Relaxed structures: Fm-3m MgO(100) on I4/mmm Ca4Sb2O(001)

5 cells of MgO(100) on 2 of Ca4Sb2O(001), with [031] along [1-10]; the film is strained by +0.0% and +0.0% in the plane and +0.2% along its normal. The learned potential PET-MAD placed the film on the substrate, for up to three pairs of terminations. DFT then relaxed up to 6 Å on each side of the interface, with the rest of the substrate held and the rest of the film rigid, and the same atoms of each slab alone.

The interface (24 Ca, 45 Mg, 51 O and 12 Sb atoms), relaxed in r2SCAN+rVV10:
132
Lattice="4.679 4.679 0 -4.679 4.679 0 0 0 56" pbc="T T F"
Ca 0 0 7.491
Ca 0 4.679 7.491
Sb 2.336 2.341 7.727
Sb 2.336 7.02 7.727
Ca 0.001 2.338 10.017
Ca -2.341 4.676 10.016
O 0 4.677 9.96
Ca 2.338 4.676 10.016
Ca 0.001 7.017 10.017
O 0 9.356 9.96
Sb -2.339 2.34 12.284
Sb 2.339 2.339 12.284
Ca 0 0 12.706
Ca 0 4.679 12.706
Ca -2.339 2.34 15.46
Ca 2.339 2.339 15.46
Sb 0 0 15.882
Sb 0 4.679 15.882
O -2.339 2.34 18.146
Ca 0 2.339 18.146
O 2.339 2.339 18.146
Ca -2.339 4.679 18.146
Ca 2.339 4.679 18.146
Ca 0 7.019 18.146
Sb 0 0 20.41
Sb 0 4.679 20.41
Ca -2.339 2.34 20.832
Ca 2.339 2.339 20.832
Ca 0 0 23.586
Ca 0 4.679 23.586
Sb -2.339 2.34 24.008
Sb 2.339 2.339 24.008
Ca -2.324 4.673 26.246
O -0.008 4.681 26.19
Ca -0.011 7.001 26.24
Ca 0.004 2.36 26.276
O -4.676 4.679 26.337
Ca 2.317 4.689 26.269
Sb 2.329 2.362 28.53
Sb 2.332 7.007 28.539
Ca 0.036 9.312 28.728
Ca -0.075 4.746 29.039
O -0.244 4.869 31.403
Mg -2.166 3.924 31.721
Mg 1.657 5.867 31.709
Mg -1.242 6.801 31.652
Mg 0.701 2.972 31.768
O 2.543 3.99 31.813
O -3.094 5.787 31.808
O 0.63 7.726 31.766
O -1.167 2.085 31.851
Mg 4.394 4.904 31.948
Mg -1.208 2.101 33.894
O 0.666 3.043 33.877
O -2.121 3.964 33.865
Mg 2.527 3.955 33.879
Mg -0.268 4.899 33.89
O 4.41 4.889 33.943
Mg -3.057 5.825 33.88
O 1.578 5.829 33.861
O -1.198 6.742 33.852
Mg 0.661 7.686 33.867
O -1.209 2.09 35.985
Mg 0.667 3.023 35.983
Mg -2.143 3.96 35.982
O 2.535 3.955 35.983
O -0.27 4.894 35.985
Mg 4.41 4.892 35.989
O -3.072 5.833 35.983
Mg 1.6 5.829 35.981
Mg -1.203 6.766 35.98
O 0.669 7.697 35.981
Mg -1.206 2.087 38.084
O 0.665 3.023 38.084
O -2.142 3.958 38.084
Mg 2.537 3.958 38.084
Mg -0.27 4.894 38.084
O 4.409 4.894 38.084
Mg -3.078 5.83 38.084
O 1.601 5.83 38.084
O -1.206 6.766 38.084
Mg 0.665 7.702 38.084
O -1.206 2.087 40.181
Mg 0.665 3.023 40.181
Mg -2.142 3.958 40.181
O 2.537 3.958 40.181
O -0.27 4.894 40.181
Mg 4.409 4.894 40.181
O -3.078 5.83 40.181
Mg 1.601 5.83 40.181
Mg -1.206 6.766 40.181
O 0.665 7.702 40.181
Mg -1.206 2.087 42.279
O 0.665 3.023 42.279
O -2.142 3.958 42.279
Mg 2.537 3.958 42.279
Mg -0.27 4.894 42.279
O 4.409 4.894 42.279
Mg -3.078 5.83 42.279
O 1.601 5.83 42.279
O -1.206 6.766 42.279
Mg 0.665 7.702 42.279
O -1.208 2.087 44.361
Mg 0.664 3.023 44.379
Mg -2.143 3.959 44.379
O 2.535 3.958 44.361
O -0.272 4.894 44.361
Mg 4.407 4.894 44.379
O -3.079 5.83 44.361
Mg 1.6 5.83 44.379
Mg -1.208 6.766 44.379
O 0.664 7.702 44.361
Mg -1.208 2.088 46.473
O 0.663 3.023 46.454
O -2.145 3.959 46.454
Mg 2.535 3.959 46.473
Mg -0.272 4.895 46.473
O 4.406 4.895 46.454
Mg -3.079 5.831 46.473
O 1.598 5.83 46.454
O -1.209 6.766 46.454
Mg 0.664 7.703 46.473
O -1.208 2.088 48.577
Mg 0.664 3.024 48.561
Mg -2.144 3.959 48.561
O 2.535 3.96 48.577
O -0.272 4.895 48.577
Mg 4.407 4.895 48.561
O -3.08 5.831 48.577
Mg 1.599 5.831 48.561
Mg -1.208 6.767 48.561
O 0.664 7.703 48.577

The strained slab of Fm-3m MgO(100) alone (45 Mg and 45 O atoms), relaxed in r2SCAN+rVV10:
90
Lattice="4.679 4.679 0 -4.679 4.679 0 0 0 30.24" pbc="T T F"
O -1.214 2.089 6.696
Mg 0.658 3.025 6.737
Mg -2.149 3.961 6.737
O 2.53 3.961 6.696
O -0.278 4.897 6.696
Mg 4.401 4.897 6.737
O -3.085 5.832 6.696
Mg 1.594 5.832 6.737
Mg -1.214 6.768 6.737
O 0.658 7.704 6.696
Mg -1.214 2.089 8.817
O 0.658 3.025 8.824
O -2.149 3.961 8.824
Mg 2.53 3.961 8.817
Mg -0.278 4.897 8.817
O 4.401 4.897 8.824
Mg -3.085 5.832 8.817
O 1.594 5.832 8.824
O -1.214 6.768 8.824
Mg 0.658 7.704 8.817
O -1.213 2.089 10.922
Mg 0.658 3.025 10.922
Mg -2.149 3.961 10.922
O 2.53 3.961 10.922
O -0.278 4.896 10.922
Mg 4.401 4.896 10.922
O -3.085 5.832 10.922
Mg 1.594 5.832 10.922
Mg -1.213 6.768 10.922
O 0.658 7.704 10.922
Mg -1.213 2.089 13.023
O 0.658 3.025 13.023
O -2.149 3.961 13.023
Mg 2.53 3.961 13.023
Mg -0.278 4.896 13.023
O 4.402 4.896 13.023
Mg -3.085 5.832 13.023
O 1.594 5.832 13.023
O -1.213 6.768 13.023
Mg 0.658 7.704 13.023
O -1.213 2.089 15.12
Mg 0.658 3.025 15.12
Mg -2.149 3.961 15.12
O 2.53 3.961 15.12
O -0.278 4.896 15.12
Mg 4.402 4.896 15.12
O -3.085 5.832 15.12
Mg 1.594 5.832 15.12
Mg -1.213 6.768 15.12
O 0.658 7.704 15.12
Mg -1.213 2.089 17.218
O 0.658 3.025 17.218
O -2.149 3.961 17.218
Mg 2.53 3.961 17.218
Mg -0.278 4.896 17.218
O 4.402 4.896 17.218
Mg -3.085 5.832 17.218
O 1.594 5.832 17.218
O -1.213 6.768 17.218
Mg 0.658 7.704 17.218
O -1.215 2.089 19.3
Mg 0.657 3.025 19.318
Mg -2.151 3.961 19.318
O 2.528 3.961 19.3
O -0.279 4.896 19.3
Mg 4.4 4.897 19.318
O -3.087 5.832 19.3
Mg 1.593 5.832 19.318
Mg -1.215 6.768 19.318
O 0.657 7.704 19.3
Mg -1.215 2.09 21.412
O 0.656 3.025 21.393
O -2.152 3.961 21.393
Mg 2.528 3.961 21.412
Mg -0.279 4.897 21.412
O 4.399 4.897 21.393
Mg -3.087 5.833 21.412
O 1.591 5.833 21.393
O -1.216 6.768 21.393
Mg 0.657 7.705 21.412
O -1.215 2.09 23.516
Mg 0.657 3.026 23.501
Mg -2.151 3.962 23.501
O 2.528 3.962 23.516
O -0.279 4.897 23.516
Mg 4.4 4.897 23.501
O -3.087 5.833 23.516
Mg 1.592 5.833 23.501
Mg -1.215 6.769 23.501
O 0.656 7.705 23.516
